Relaxed structures: F-43m GaN(111)A on 4H SiC(0001)B

4 cells of GaN(111)A on 4 of SiC(0001)B, with [1-10] along [11-20]; the film is strained by −3.3% and −3.3% in the plane and +1.5% along its normal. The learned potential PET-MAD placed the film on the substrate, for up to three pairs of terminations. DFT then relaxed up to 6 Å on each side of the interface, with the rest of the substrate held and the rest of the film rigid, and the same atoms of each slab alone.

The strained slab of F-43m GaN(111)A alone (36 Ga and 36 N atoms), relaxed in r2SCAN+rVV10:
72
Lattice="6.1479 0 0 3.074 5.3243 0 0 0 38.4" pbc="T T F"
N 3.073 3.55 7.651
Ga 3.073 1.954 8.799
Ga 4.456 4.349 8.799
Ga 7.838 4.349 8.799
N 3.073 0.001 9.248
Ga 6.147 1.776 9.429
N 1.541 2.666 9.772
N 4.605 2.666 9.772
N 3.073 5.32 9.773
Ga 3.073 0.003 11.443
Ga 1.544 2.67 11.678
Ga 4.601 2.67 11.678
Ga 3.073 5.317 11.678
N 1.569 0.871 12.302
N 4.577 0.871 12.302
N 3.073 3.552 12.349
N 6.146 3.591 12.302
Ga 1.535 0.892 14.252
Ga 4.609 0.892 14.252
Ga 3.072 3.554 14.252
Ga 6.146 3.554 14.252
N 3.072 1.779 14.951
N 6.146 1.779 14.951
N 4.609 4.441 14.951
N 7.683 4.441 14.951
Ga 3.072 1.779 16.887
Ga 6.146 1.779 16.887
Ga 4.609 4.441 16.887
Ga 7.683 4.441 16.887
N 3.072 0.004 17.586
N 6.146 0.004 17.586
N 4.609 2.666 17.586
N 7.682 2.666 17.586
Ga 3.072 0.004 19.522
Ga 6.146 0.004 19.522
Ga 4.609 2.666 19.522
Ga 7.683 2.666 19.522
N 1.535 0.892 20.221
N 4.609 0.892 20.221
N 3.072 3.554 20.221
N 6.146 3.554 20.221
Ga 1.535 0.892 22.157
Ga 4.609 0.892 22.157
Ga 3.072 3.554 22.157
Ga 6.146 3.554 22.157
N 3.072 1.779 22.855
N 6.146 1.779 22.855
N 4.609 4.441 22.855
N 7.683 4.441 22.855
Ga 3.072 1.779 24.792
Ga 6.146 1.779 24.792
Ga 4.609 4.441 24.792
Ga 7.683 4.441 24.792
N 3.072 0.004 25.491
N 6.146 0.004 25.491
N 4.609 2.666 25.491
N 7.682 2.666 25.491
Ga 3.088 0.013 27.43
Ga 6.133 0.012 27.43
Ga 4.611 2.649 27.429
Ga 7.685 2.667 27.413
N 1.536 0.875 28.117
N 4.611 0.891 28.101
N 3.089 3.562 28.117
N 6.133 3.563 28.116
Ga 1.538 1.099 30.05
Ga 6.327 3.455 30.048
Ga 4.613 0.892 30.112
Ga 2.903 3.453 30.051
N 3.101 1.764 30.729
N 6.122 1.767 30.726
N 7.689 4.472 30.727

The interface (40 C, 36 Ga, 36 N and 40 Si atoms), relaxed in r2SCAN+rVV10:
152
Lattice="6.1479 0 0 3.074 5.3243 0 0 0 64" pbc="T T F"
Si 1.573 0.908 7.732
Si 4.57 0.908 7.733
Si 3.072 3.503 7.731
C 3.072 0.026 8.015
C 1.562 2.645 8.021
C 4.585 2.647 8.017
C 9.22 5.322 7.98
Si 4.617 2.666 9.9
Si 7.678 2.666 9.903
Si 6.146 5.317 9.9
Si 6.146 0 9.993
C 6.147 1.779 10.534
C 4.613 4.434 10.534
C 7.68 4.435 10.534
C 3.073 1.774 10.552
Si 3.074 1.775 12.439
Si 6.148 1.775 12.439
Si 4.611 4.437 12.439
Si 7.685 4.437 12.439
C 0 0 13.069
C 3.074 0 13.069
C 1.537 2.662 13.069
C 4.611 2.662 13.069
Si 0 0 14.955
Si 3.074 0 14.955
Si 1.537 2.662 14.955
Si 4.611 2.662 14.955
C 1.537 0.887 15.578
C 4.611 0.887 15.578
C 3.074 3.549 15.578
C 6.148 3.549 15.578
Si 1.537 0.887 17.47
Si 4.611 0.887 17.47
Si 3.074 3.549 17.47
Si 6.148 3.549 17.47
C 0 0 18.101
C 3.074 0 18.101
C 1.537 2.662 18.101
C 4.611 2.662 18.101
Si 0 0 19.986
Si 3.074 0 19.986
Si 1.537 2.662 19.986
Si 4.611 2.662 19.986
C 3.074 1.775 20.61
C 6.148 1.775 20.61
C 4.611 4.437 20.61
C 7.685 4.437 20.61
Si 3.074 1.775 22.502
Si 6.148 1.775 22.502
Si 4.611 4.437 22.502
Si 7.685 4.437 22.502
C 0 0 23.132
C 3.074 0 23.132
C 1.537 2.662 23.132
C 4.611 2.662 23.132
Si 0 0 25.018
Si 3.074 0 25.018
Si 1.537 2.662 25.018
Si 4.611 2.662 25.018
C 1.537 0.887 25.641
C 4.611 0.887 25.641
C 3.074 3.549 25.641
C 6.148 3.549 25.641
Si 1.537 0.887 27.53
Si 4.611 0.887 27.53
Si 3.074 3.549 27.53
Si 6.148 3.549 27.545
C 3.074 5.324 28.147
C 3.074 0.01 28.167
C 1.546 2.656 28.167
C 4.602 2.656 28.167
Si 3.074 5.323 30.032
Si 4.612 2.662 30.057
Si 7.684 2.662 30.058
Si 6.148 5.322 30.057
C 6.148 1.771 30.629
C 4.608 4.437 30.629
C 7.688 4.438 30.629
C 3.074 1.774 30.767
Ga 6.148 1.796 32.593
Ga 4.631 4.424 32.593
Ga 7.665 4.424 32.593
Si 3.074 1.774 32.656
N 1.638 0.944 33.307
N 4.51 0.944 33.307
N 3.074 3.432 33.307
N 6.148 3.548 33.374
Ga 1.552 0.895 35.268
Ga 4.596 0.895 35.268
Ga 3.074 3.531 35.268
Ga 6.148 3.548 35.282
N 3.074 5.323 35.913
N 1.538 2.661 35.967
N 4.611 2.661 35.967
N 6.148 5.324 35.967
Ga 1.537 2.661 37.9
Ga 4.611 2.661 37.9
Ga 3.074 5.323 37.9
Ga 6.148 5.323 37.9
N 3.074 1.774 38.598
N 6.148 1.774 38.598
N 4.611 4.436 38.598
N 7.685 4.436 38.598
Ga 3.074 1.774 40.535
Ga 6.148 1.774 40.535
Ga 4.611 4.436 40.535
Ga 7.685 4.436 40.535
N 1.537 0.886 41.233
N 4.611 0.886 41.233
N 3.074 3.549 41.233
N 6.148 3.549 41.233
Ga 1.537 0.886 43.169
Ga 4.611 0.886 43.169
Ga 3.074 3.548 43.169
Ga 6.148 3.548 43.169
N 1.537 2.661 43.868
N 4.611 2.661 43.868
N 3.074 5.323 43.868
N 6.148 5.323 43.868
Ga 1.537 2.661 45.804
Ga 4.611 2.661 45.804
Ga 3.074 5.323 45.804
Ga 6.148 5.323 45.804
N 3.074 1.774 46.503
N 6.148 1.774 46.503
N 4.611 4.436 46.503
N 7.685 4.436 46.503
Ga 3.074 1.774 48.439
Ga 6.148 1.774 48.439
Ga 4.611 4.436 48.439
Ga 7.685 4.436 48.439
N 1.537 0.886 49.138
N 4.611 0.886 49.138
N 3.074 3.549 49.138
N 6.148 3.549 49.138
Ga 1.545 0.882 51.093
Ga 4.608 0.883 51.094
Ga 3.077 3.548 51.093
Ga 6.15 3.554 51.093
N 0.002 0.004 51.747
N 1.534 2.657 51.742
N 4.618 2.658 51.746
N 6.149 5.323 51.755
Ga 1.563 2.673 53.728
Ga 4.591 2.671 53.74
Ga 3.075 5.295 53.739
Ga 6.149 5.321 53.808
N 3.073 1.776 54.307
N 4.609 4.432 54.311
N 7.688 4.43 54.309
N 6.152 1.772 54.367
Ga 6.213 1.794 56.292

The strained slab of F-43m GaN(111)A alone (36 Ga and 36 N atoms), relaxed in r2SCAN+rVV10:
72
Lattice="6.1479 0 0 3.074 5.3243 0 0 0 38.4" pbc="T T F"
Ga 0.053 0.03 7.543
Ga 3.021 0.031 7.543
Ga 1.537 2.6 7.543
N 3.153 1.82 7.855
N 6.069 1.82 7.855
N 4.611 4.346 7.856
N 7.685 4.436 7.876
Ga 3.088 1.784 9.806
Ga 6.133 1.784 9.806
Ga 4.611 4.421 9.806
Ga 7.685 4.437 9.914
N 1.536 0.888 10.538
N 4.611 0.894 10.533
N 3.079 3.547 10.533
N 6.142 3.547 10.533
Ga 1.537 0.89 12.472
Ga 4.611 0.89 12.472
Ga 3.074 3.552 12.472
Ga 6.148 3.552 12.472
N 3.074 0.002 13.171
N 6.148 0.002 13.171
N 4.611 2.664 13.171
N 7.685 2.664 13.171
Ga 3.074 0.002 15.107
Ga 6.148 0.002 15.107
Ga 4.611 2.664 15.107
Ga 7.685 2.664 15.107
N 3.074 1.777 15.806
N 6.148 1.777 15.806
N 4.611 4.439 15.806
N 7.685 4.439 15.806
Ga 3.074 1.777 17.742
Ga 6.148 1.777 17.742
Ga 4.611 4.439 17.742
Ga 7.685 4.439 17.742
N 1.537 0.89 18.441
N 4.611 0.89 18.441
N 3.074 3.552 18.441
N 6.148 3.552 18.441
Ga 1.537 0.89 20.377
Ga 4.611 0.89 20.377
Ga 3.074 3.552 20.377
Ga 6.148 3.552 20.377
N 3.074 0.002 21.076
N 6.148 0.002 21.076
N 4.611 2.664 21.076
N 7.685 2.664 21.076
Ga 3.074 0.002 23.012
Ga 6.148 0.002 23.012
Ga 4.611 2.664 23.012
Ga 7.685 2.664 23.012
N 3.074 1.777 23.711
N 6.148 1.777 23.711
N 4.611 4.439 23.711
N 7.685 4.439 23.711
Ga 3.081 1.772 25.666
Ga 6.145 1.774 25.667
Ga 4.614 4.439 25.665
Ga 7.686 4.445 25.666
N 1.539 0.895 26.32
N 4.612 0.889 26.328
N 3.071 3.548 26.314
N 6.155 3.549 26.319
Ga 1.538 0.861 28.311
Ga 3.099 3.564 28.3
Ga 6.128 3.562 28.312
Ga 4.612 0.887 28.38
N 1.541 2.663 28.939
N 4.61 2.666 28.88
N 3.077 5.321 28.882
N 6.146 5.323 28.883
Ga 1.601 2.685 30.864

The interface (40 C, 36 Ga, 36 N and 40 Si atoms), relaxed in r2SCAN+rVV10:
152
Lattice="6.1479 0 0 3.074 5.3243 0 0 0 64" pbc="T T F"
Si 4.613 2.718 7.753
Si 3.12 5.3 7.754
Si 6.101 5.298 7.756
C 1.537 0.869 8.005
C 4.61 0.888 7.976
C 3.093 3.561 8.007
C 6.135 3.558 8.004
Si 1.537 0.919 9.868
Si 3.049 3.534 9.868
Si 6.177 3.534 9.867
Si 4.612 0.889 9.98
C 1.538 2.662 10.534
C 4.612 2.668 10.515
C 3.079 5.322 10.515
C 6.144 5.322 10.515
Si 0 0 12.415
Si 3.074 0 12.415
Si 1.537 2.662 12.415
Si 4.611 2.662 12.415
C 3.074 1.775 13.038
C 6.148 1.775 13.038
C 4.611 4.437 13.038
C 7.685 4.437 13.038
Si 3.074 1.775 14.93
Si 6.148 1.775 14.93
Si 4.611 4.437 14.93
Si 7.685 4.437 14.93
C 0 0 15.561
C 3.074 0 15.561
C 1.537 2.662 15.561
C 4.611 2.662 15.561
Si 0 0 17.447
Si 3.074 0 17.447
Si 1.537 2.662 17.447
Si 4.611 2.662 17.447
C 1.537 0.887 18.07
C 4.611 0.887 18.07
C 3.074 3.549 18.07
C 6.148 3.549 18.07
Si 1.537 0.887 19.962
Si 4.611 0.887 19.962
Si 3.074 3.549 19.962
Si 6.148 3.549 19.962
C 0 0 20.592
C 3.074 0 20.592
C 1.537 2.662 20.592
C 4.611 2.662 20.592
Si 0 0 22.478
Si 3.074 0 22.478
Si 1.537 2.662 22.478
Si 4.611 2.662 22.478
C 3.074 1.775 23.101
C 6.148 1.775 23.101
C 4.611 4.437 23.101
C 7.685 4.437 23.101
Si 3.074 1.775 24.993
Si 6.148 1.775 24.993
Si 4.611 4.437 24.993
Si 7.685 4.437 24.993
C 0 0 25.624
C 3.074 0 25.624
C 1.537 2.662 25.624
C 4.611 2.662 25.624
Si 0.001 0.001 27.513
Si 3.072 0 27.513
Si 1.537 2.66 27.513
Si 4.611 2.662 27.505
C 1.537 0.887 28.121
C 4.611 0.896 28.136
C 3.081 3.545 28.136
C 6.14 3.545 28.136
Si 1.537 0.886 30.01
Si 4.611 0.884 30.033
Si 3.072 3.549 30.033
Si 6.15 3.549 30.033
C 0.002 0 30.611
C 3.071 0 30.611
C 1.537 2.659 30.611
C 4.611 2.661 30.744
Si 4.611 2.661 32.635
Ga 7.685 2.684 32.574
Ga 6.168 5.311 32.574
Ga 9.202 5.312 32.574
N 3.174 1.832 33.287
N 6.047 1.832 33.287
N 4.611 4.319 33.287
N 7.685 4.436 33.354
Ga 3.089 1.782 35.248
Ga 6.133 1.782 35.248
Ga 4.611 4.419 35.248
Ga 7.685 4.436 35.262
N 1.537 0.886 35.892
N 4.611 0.887 35.947
N 3.074 3.548 35.947
N 6.147 3.548 35.947
Ga 1.537 0.887 37.88
Ga 4.611 0.887 37.88
Ga 3.074 3.549 37.88
Ga 6.148 3.549 37.88
N 1.537 2.662 38.579
N 4.611 2.662 38.579
N 3.074 5.324 38.579
N 6.148 5.324 38.579
Ga 1.537 2.662 40.515
Ga 4.611 2.662 40.515
Ga 3.074 5.324 40.515
Ga 6.148 5.324 40.515
N 3.074 1.774 41.214
N 6.148 1.774 41.214
N 4.611 4.436 41.214
N 7.685 4.436 41.214
Ga 3.074 1.774 43.15
Ga 6.148 1.774 43.15
Ga 4.611 4.436 43.15
Ga 7.685 4.436 43.15
N 1.537 0.887 43.849
N 4.611 0.887 43.849
N 3.074 3.549 43.849
N 6.148 3.549 43.849
Ga 1.537 0.887 45.785
Ga 4.611 0.887 45.785
Ga 3.074 3.549 45.785
Ga 6.148 3.549 45.785
N 1.537 2.662 46.484
N 4.611 2.662 46.484
N 3.074 5.324 46.484
N 6.148 5.324 46.484
Ga 1.537 2.662 48.42
Ga 4.611 2.662 48.42
Ga 3.074 5.324 48.42
Ga 6.148 5.324 48.42
N 3.074 1.774 49.119
N 6.148 1.774 49.119
N 4.611 4.436 49.119
N 7.685 4.436 49.119
Ga 3.081 1.77 51.074
Ga 6.145 1.771 51.075
Ga 4.614 4.436 51.073
Ga 7.686 4.442 51.074
N 1.539 0.892 51.727
N 4.612 0.886 51.735
N 3.071 3.545 51.722
N 6.154 3.546 51.727
Ga 1.538 0.858 53.719
Ga 3.099 3.561 53.708
Ga 6.127 3.559 53.72
Ga 4.611 0.884 53.788
N 1.541 2.66 54.347
N 4.609 2.664 54.288
N 3.077 5.318 54.289
N 6.146 5.32 54.291
Ga 1.601 2.682 56.272
